Relaxed structures from a DFT study of Sc in place of Al paired with a vacancy of N at the 180° domain wall on (21-30) in wurtzite AlN

They can include metastable forms and reference structures, such as a clean host or a free molecule. Learned potentials proposed many of the starting structures, and made any amorphous part.

The defect with the wall at one place (Al107N107Sc, charge +1), relaxed in r2SCAN+rVV10:
215
Lattice="9.9454 0 0 0 8.2116 0 -0.0002 2.931 27.5021" pbc="T T T"
N 2.649 0.241 0.375
N 7.621 0.241 0.376
Al 4.563 0.253 0.379
Al 9.535 0.253 0.379
N 0.161 1.983 0.713
Al 2.076 1.971 0.715
N 5.134 1.983 0.715
Al 7.049 1.971 0.715
N 2.646 5.528 1.397
Al 4.565 5.53 1.402
N 7.617 5.528 1.397
Al 9.537 5.53 1.4
N 0.175 7.278 1.708
Al 2.061 7.272 1.698
N 5.148 7.278 1.71
Al 7.034 7.272 1.698
N 2.659 2.59 2.388
Al 4.549 2.588 2.38
N 7.631 2.59 2.389
Al 9.521 2.588 2.377
N 0.173 4.341 2.723
Al 2.064 4.346 2.714
N 5.146 4.341 2.727
Al 7.036 4.346 2.715
N 2.655 7.866 3.399
Al 4.55 7.868 3.399
N 7.627 7.866 3.4
Al 9.523 7.868 3.396
N 0.168 1.413 3.736
Al 2.066 1.411 3.733
N 5.141 1.414 3.741
Al 7.038 1.411 3.734
N 2.655 4.93 4.416
Al 4.551 4.93 4.412
N 7.627 4.93 4.418
Al 9.523 4.931 4.406
N 0.168 6.689 4.75
Al 2.067 6.69 4.743
Al 7.039 6.69 4.744
N 5.141 6.69 4.754
N 2.654 1.998 5.432
Al 4.551 1.998 5.424
N 7.627 1.999 5.434
Al 9.524 1.997 5.419
N 0.168 3.756 5.759
Al 2.066 3.757 5.757
N 5.141 3.756 5.772
Al 7.036 3.757 5.759
N 2.653 7.276 6.446
Al 4.55 7.277 6.437
N 7.626 7.276 6.449
Al 9.524 7.276 6.432
N 0.167 0.822 6.779
Al 2.064 0.823 6.773
N 5.139 0.824 6.789
Al 7.036 0.823 6.774
Al 9.522 4.345 7.434
N 2.654 4.343 7.459
Al 4.549 4.344 7.451
N 7.624 4.344 7.466
N 0.165 6.098 7.792
Al 2.064 6.101 7.786
N 5.138 6.103 7.803
Al 7.033 6.103 7.788
N 2.649 1.41 8.479
Al 4.545 1.41 8.469
N 7.624 1.409 8.482
Al 9.524 1.407 8.457
N 0.162 3.172 8.787
Al 2.06 3.17 8.796
N 5.139 3.169 8.821
Al 7.032 3.166 8.795
N 2.65 6.687 9.492
Al 4.545 6.689 9.482
N 7.622 6.684 9.499
Al 9.521 6.68 9.47
N 0.161 8.431 9.812
Al 2.059 8.444 9.817
N 5.138 8.449 9.837
Al 7.03 8.441 9.812
N 2.65 3.763 10.5
Al 4.535 3.768 10.49
N 7.622 3.752 10.525
Al 9.529 3.761 10.458
N 0.157 5.516 10.85
Al 2.059 5.519 10.839
Al 7.027 5.516 10.839
N 5.136 5.516 10.851
N 2.65 9.027 11.525
Al 4.536 9.017 11.521
N 7.62 9.036 11.537
Al 9.529 9.017 11.486
N 0.19 2.55 11.745
Al 2.073 2.576 11.828
Al 6.967 2.555 11.79
N 5.107 2.586 11.872
N 2.649 6.108 12.537
Al 4.535 6.108 12.527
Al 9.53 6.138 12.53
N 7.622 6.08 12.55
N 0.155 7.891 12.881
Al 2.056 7.866 12.88
N 5.137 7.857 12.887
Al 7.025 7.855 12.88
N 2.598 3.173 13.56
Al 4.505 3.167 13.566
Sc 9.521 3.174 13.564
N 5.115 4.919 13.899
Al 2.075 4.962 13.915
Al 6.974 4.977 13.921
N 0.198 5.055 13.926
N 2.655 8.44 14.581
Al 4.535 8.441 14.587
Al 9.522 8.422 14.609
N 7.628 8.45 14.568
Al 2.085 1.972 14.922
N 5.107 1.994 14.888
Al 6.999 1.96 14.909
N 0.169 1.919 14.993
N 2.651 5.538 15.588
N 7.619 5.516 15.57
Al 4.553 5.551 15.595
Al 9.544 5.561 15.614
Al 2.069 7.267 15.932
N 5.143 7.278 15.913
Al 7.049 7.263 15.926
N 0.151 7.277 15.951
Al 0.286 2.59 16.736
N 2.198 2.592 16.684
Al 5.215 2.604 16.692
N 7.139 2.581 16.658
Al 2.754 4.325 17.032
N 4.67 4.338 17.011
Al 7.721 4.307 17.027
N 9.634 4.324 17.015
Al 0.264 7.882 17.731
N 2.184 7.877 17.698
Al 5.235 7.874 17.711
N 7.158 7.868 17.688
Al 2.77 9.618 18.023
N 4.655 9.624 18.008
Al 7.738 9.614 18.013
N 9.621 9.626 18.036
Al 0.276 4.937 18.699
N 2.166 4.939 18.689
Al 5.251 4.936 18.695
N 7.141 4.934 18.682
Al 2.761 6.695 19.033
N 4.654 6.689 19.024
Al 7.736 6.69 19.032
N 9.625 6.687 19.033
Al 0.275 10.216 19.733
N 2.172 10.214 19.704
Al 5.247 10.215 19.717
N 7.142 10.212 19.695
N 4.656 3.761 20.037
N 9.629 3.762 20.043
Al 2.759 3.76 20.052
Al 7.733 3.758 20.05
Al 0.273 7.277 20.735
N 2.169 7.278 20.719
Al 5.245 7.278 20.729
N 7.141 7.277 20.715
Al 2.758 9.037 21.065
N 4.656 9.037 21.053
Al 7.729 9.037 21.061
N 9.627 9.035 21.062
Al 0.271 4.346 21.744
N 2.168 4.347 21.733
Al 5.243 4.345 21.74
N 7.14 4.346 21.73
Al 2.757 6.105 22.079
N 4.654 6.103 22.069
Al 7.729 6.104 22.077
N 9.626 6.103 22.073
N 7.14 9.624 22.747
Al 0.27 9.623 22.762
N 2.168 9.624 22.75
Al 5.242 9.624 22.757
Al 2.758 3.172 23.089
N 4.654 3.172 23.084
Al 7.731 3.172 23.088
N 9.627 3.172 23.086
Al 0.271 6.691 23.77
N 2.168 6.689 23.764
Al 5.243 6.69 23.767
N 7.14 6.688 23.762
Al 2.759 8.446 24.103
N 4.655 8.448 24.102
Al 7.731 8.446 24.102
N 9.627 8.447 24.105
Al 0.272 3.757 24.786
N 2.163 3.762 24.776
Al 5.245 3.756 24.785
N 7.136 3.761 24.774
Al 2.76 5.514 25.122
N 4.65 5.512 25.114
Al 7.733 5.514 25.122
N 9.623 5.512 25.115
Al 0.275 9.042 25.804
N 2.161 9.036 25.793
Al 5.248 9.042 25.802
N 7.133 9.036 25.792
Al 2.745 10.784 26.099
N 4.665 10.786 26.105
Al 7.717 10.784 26.099
N 9.637 10.786 26.105
Al 0.261 6.131 26.786
N 2.175 6.119 26.788
Al 5.233 6.131 26.786
N 7.148 6.119 26.788
Al 2.747 7.85 27.122
Al 7.719 7.85 27.121
N 4.661 7.861 27.127
N 9.633 7.861 27.126

The defect with the wall at one place (Al107N107Sc, charge +1), relaxed in r2SCAN+rVV10:
215
Lattice="9.9454 0 0 0 8.2116 0 -0.0002 2.931 27.5021" pbc="T T T"
N 2.649 0.242 0.375
N 7.621 0.242 0.375
Al 4.563 0.253 0.379
Al 9.535 0.253 0.379
N 0.161 1.984 0.713
Al 2.076 1.972 0.715
N 5.134 1.984 0.714
Al 7.049 1.972 0.715
N 2.645 5.529 1.396
Al 4.565 5.531 1.402
N 7.617 5.529 1.397
Al 9.537 5.531 1.4
N 0.175 7.279 1.708
Al 2.061 7.273 1.698
N 5.148 7.279 1.71
Al 7.034 7.273 1.698
N 2.659 2.591 2.387
Al 4.549 2.589 2.379
N 7.631 2.591 2.388
Al 9.521 2.589 2.377
N 0.173 4.342 2.723
Al 2.064 4.347 2.714
N 5.146 4.342 2.727
Al 7.036 4.347 2.716
N 2.655 7.867 3.399
Al 4.55 7.869 3.399
N 7.627 7.868 3.4
Al 9.523 7.869 3.396
N 0.168 1.414 3.736
Al 2.066 1.413 3.733
N 5.141 1.415 3.74
Al 7.038 1.413 3.734
N 2.655 4.932 4.416
Al 4.551 4.932 4.413
N 7.627 4.932 4.418
Al 9.523 4.933 4.407
N 0.168 6.691 4.75
Al 2.067 6.692 4.743
Al 7.039 6.692 4.744
N 5.141 6.692 4.754
N 2.655 2 5.432
Al 4.551 2 5.424
N 7.627 2.001 5.434
Al 9.524 2 5.418
N 0.168 3.758 5.76
Al 2.066 3.759 5.757
N 5.141 3.758 5.772
Al 7.037 3.759 5.759
N 2.653 7.278 6.446
Al 4.55 7.279 6.437
N 7.626 7.279 6.449
Al 9.524 7.278 6.433
N 0.167 0.824 6.778
Al 2.064 0.825 6.772
N 5.139 0.826 6.788
Al 7.036 0.826 6.774
Al 9.522 4.347 7.434
N 2.655 4.346 7.459
Al 4.55 4.347 7.451
N 7.624 4.347 7.466
N 0.166 6.1 7.793
Al 2.064 6.103 7.787
N 5.138 6.105 7.803
Al 7.034 6.106 7.789
N 2.65 1.413 8.478
Al 4.546 1.413 8.468
N 7.625 1.413 8.482
Al 9.524 1.411 8.457
N 0.163 3.175 8.788
Al 2.061 3.173 8.796
N 5.139 3.172 8.821
Al 7.032 3.17 8.797
N 2.65 6.689 9.492
Al 4.546 6.692 9.482
N 7.623 6.69 9.499
Al 9.521 6.683 9.471
N 0.162 8.434 9.811
Al 2.06 8.446 9.816
Al 7.03 8.447 9.813
N 5.138 8.452 9.836
N 2.652 3.765 10.501
Al 4.537 3.77 10.491
N 7.622 3.758 10.524
Al 9.528 3.766 10.459
Al 2.059 5.521 10.839
Al 7.028 5.522 10.839
N 0.158 5.52 10.85
N 5.136 5.519 10.852
N 2.652 9.028 11.522
Al 4.538 9.02 11.518
N 7.62 9.045 11.537
Al 9.527 9.02 11.484
N 0.191 2.552 11.745
Al 2.076 2.576 11.829
Al 6.975 2.569 11.806
N 5.109 2.587 11.874
N 2.649 6.11 12.539
Al 4.537 6.108 12.531
Al 9.529 6.139 12.533
N 7.62 6.092 12.55
N 0.155 7.894 12.88
Al 2.056 7.87 12.878
N 5.138 7.862 12.884
Al 7.026 7.866 12.879
N 2.593 3.165 13.563
Al 4.507 3.168 13.562
Sc 9.534 3.164 13.566
N 5.108 4.922 13.902
Al 2.075 4.959 13.908
Al 6.976 4.969 13.905
N 0.191 5.051 13.928
N 2.655 8.437 14.578
Al 4.536 8.428 14.582
Al 9.531 8.415 14.608
N 7.629 8.459 14.57
N 5.115 1.994 14.914
N 0.204 1.911 15.025
Al 6.973 1.949 14.98
Al 2.077 1.973 14.957
N 2.661 5.518 15.608
Al 4.538 5.523 15.627
N 7.63 5.498 15.581
Al 9.524 5.535 15.641
N 0.145 7.264 15.946
Al 2.068 7.264 15.923
N 5.139 7.266 15.906
Al 7.05 7.26 15.915
N 2.654 2.602 16.607
Al 4.553 2.618 16.615
N 7.626 2.597 16.58
Al 9.552 2.595 16.648
N 0.158 4.336 16.942
Al 2.075 4.332 16.945
N 5.142 4.342 16.933
Al 7.048 4.328 16.942
Al 0.264 7.881 17.722
N 2.178 7.868 17.69
Al 5.234 7.872 17.701
N 7.152 7.857 17.68
Al 2.754 9.594 18.049
N 4.672 9.607 18.025
Al 7.718 9.584 18.051
N 9.623 9.604 18.061
Al 0.263 4.942 18.736
N 2.181 4.94 18.71
Al 5.235 4.941 18.728
N 7.158 4.936 18.704
Al 2.763 6.685 19.027
N 4.651 6.69 19.02
Al 7.739 6.682 19.028
N 9.623 6.689 19.031
Al 0.277 10.213 19.727
N 2.167 10.214 19.706
Al 5.247 10.212 19.71
N 7.135 10.214 19.702
Al 2.761 3.76 20.045
N 4.652 3.754 20.038
Al 7.734 3.758 20.046
N 9.624 3.754 20.046
Al 0.274 7.28 20.735
N 2.17 7.279 20.714
Al 5.245 7.28 20.727
N 7.142 7.278 20.711
Al 2.758 9.035 21.068
N 4.655 9.038 21.054
Al 7.73 9.035 21.067
N 9.627 9.037 21.065
Al 0.272 4.344 21.747
N 2.168 4.344 21.731
Al 5.244 4.343 21.742
N 7.14 4.343 21.729
Al 2.756 6.103 22.075
N 4.655 6.102 22.066
Al 7.728 6.103 22.074
N 9.627 6.102 22.07
N 7.14 9.624 22.749
Al 0.27 9.623 22.763
N 2.168 9.624 22.751
Al 5.242 9.623 22.757
Al 2.758 3.172 23.089
N 4.654 3.171 23.084
Al 7.73 3.172 23.088
N 9.626 3.171 23.087
Al 0.27 6.69 23.768
N 2.168 6.688 23.761
Al 5.243 6.69 23.765
N 7.14 6.688 23.76
Al 2.759 8.445 24.103
N 4.654 8.447 24.102
Al 7.731 8.445 24.103
N 9.627 8.446 24.105
Al 0.272 3.757 24.787
N 2.163 3.761 24.776
Al 5.245 3.756 24.785
N 7.136 3.761 24.775
Al 2.76 5.514 25.121
N 4.65 5.512 25.113
Al 7.733 5.514 25.121
N 9.623 5.512 25.114
Al 0.275 9.041 25.804
N 2.161 9.035 25.792
Al 5.248 9.041 25.802
N 7.133 9.035 25.792
Al 2.745 10.784 26.099
N 4.664 10.786 26.105
Al 7.717 10.784 26.099
N 9.636 10.786 26.105
Al 0.26 6.132 26.785
N 2.175 6.119 26.787
Al 5.233 6.131 26.785
N 7.148 6.119 26.787
Al 2.747 7.85 27.122
Al 7.719 7.85 27.121
N 4.661 7.861 27.126
N 9.633 7.861 27.126
